Relaxed structures: Sc2Pt5Zn

The outermost plane of Pt on both faces of a (100) film of Sc2Pt5Zn was replaced by Rh, Pd or Ir. The film has 24 atoms in its cell. They relaxed, at the in-plane lattice that an earlier step gave it.

A (100) film of Sc2Pt5Zn, about 8 Å thick (on the ordered crystal's own axes), relaxed in PBEsol:
24
Lattice="11.0408 0 0 0 3.9993 0 0 0 21.006" pbc="T T F"
Sc 1.512 0 6.697
Pt 4.255 0 6.853
Zn 5.668 2 7.585
Pt 8.333 2 7.564
Pt 11.035 2 7.74
Pt 2.71 2 7.887
Pt 6.76 0 8.847
Sc 9.524 0 8.78
Pt 1.256 0 9.381
Sc 4.05 0 9.383
Pt 8.288 2 10.288
Zn 0 2 10.503
Pt 5.52 2 10.503
Pt 2.753 2 10.718
Sc 6.991 0 11.623
Pt 9.785 0 11.625
Sc 1.517 0 12.226
Pt 4.281 0 12.159
Pt 8.331 2 13.119
Pt 0.006 2 13.266
Pt 2.708 2 13.443
Zn 5.373 2 13.421
Pt 6.786 0 14.153
Sc 9.529 0 14.309

A (100) film of Sc2Pt5Zn, about 8 Å thick (on the ordered crystal's own axes), with Rh for the outermost Pt, relaxed in PBEsol:
24
Lattice="11.0408 0 0 0 3.9993 0 0 0 20.6124" pbc="T T F"
Sc 1.602 0 6.512
Rh 4.236 0 6.649
Pt 8.314 2 7.362
Zn 5.606 2 7.47
Pt 0 2 7.551
Pt 2.729 2 7.742
Sc 9.527 0 8.57
Pt 6.762 0 8.675
Sc 4.047 0 9.14
Pt 1.242 0 9.198
Pt 8.297 2 10.07
Zn 0 2 10.306
Pt 5.52 2 10.306
Pt 2.744 2 10.543
Pt 9.798 0 11.414
Sc 6.994 0 11.472
Pt 4.279 0 11.938
Sc 1.514 0 12.042
Pt 8.312 2 12.871
Pt 0 2 13.062
Zn 5.435 2 13.143
Pt 2.727 2 13.251
Rh 6.805 0 13.963
Sc 9.438 0 14.101

A (100) film of Sc2Pt5Zn, about 8 Å thick (on the ordered crystal's own axes), with Pd for the outermost Pt, relaxed in PBEsol:
24
Lattice="11.0408 0 0 0 3.9993 0 0 0 20.6124" pbc="T T F"
Sc 1.487 0 6.512
Pd 4.275 0 6.598
Pt 8.319 2 7.379
Zn 5.632 2 7.46
Pt 11.036 2 7.543
Pt 2.732 2 7.684
Sc 9.521 0 8.588
Pt 6.754 0 8.676
Pt 1.255 0 9.179
Sc 4.045 0 9.157
Pt 8.289 2 10.105
Zn 0 2 10.306
Pt 5.52 2 10.306
Pt 2.752 2 10.507
Pt 9.786 0 11.433
Sc 6.996 0 11.456
Pt 4.287 0 11.936
Sc 1.52 0 12.025
Pt 8.309 2 12.928
Pt 0.005 2 13.069
Pt 2.722 2 13.234
Zn 5.409 2 13.152
Pd 6.766 0 14.015
Sc 9.554 0 14.101

A (100) film of Sc2Pt5Zn, about 8 Å thick (on the ordered crystal's own axes), with Ir for the outermost Pt, relaxed in PBEsol:
24
Lattice="11.0408 0 0 0 3.9993 0 0 0 20.6124" pbc="T T F"
Sc 1.592 0 6.494
Ir 4.215 0 6.674
Zn 5.627 2 7.422
Pt 8.322 2 7.354
Pt 11.035 2 7.553
Pt 2.715 2 7.738
Sc 9.525 0 8.568
Pt 6.765 0 8.656
Pt 1.245 0 9.196
Sc 4.05 0 9.166
Pt 8.298 2 10.064
Zn 0 2 10.306
Pt 5.52 2 10.306
Pt 2.743 2 10.549
Sc 6.991 0 11.446
Pt 9.796 0 11.417
Sc 1.516 0 12.045
Pt 4.276 0 11.957
Pt 8.325 2 12.874
Pt 0.006 2 13.06
Zn 5.414 2 13.19
Pt 2.719 2 13.258
Ir 6.826 0 13.939
Sc 9.449 0 14.118
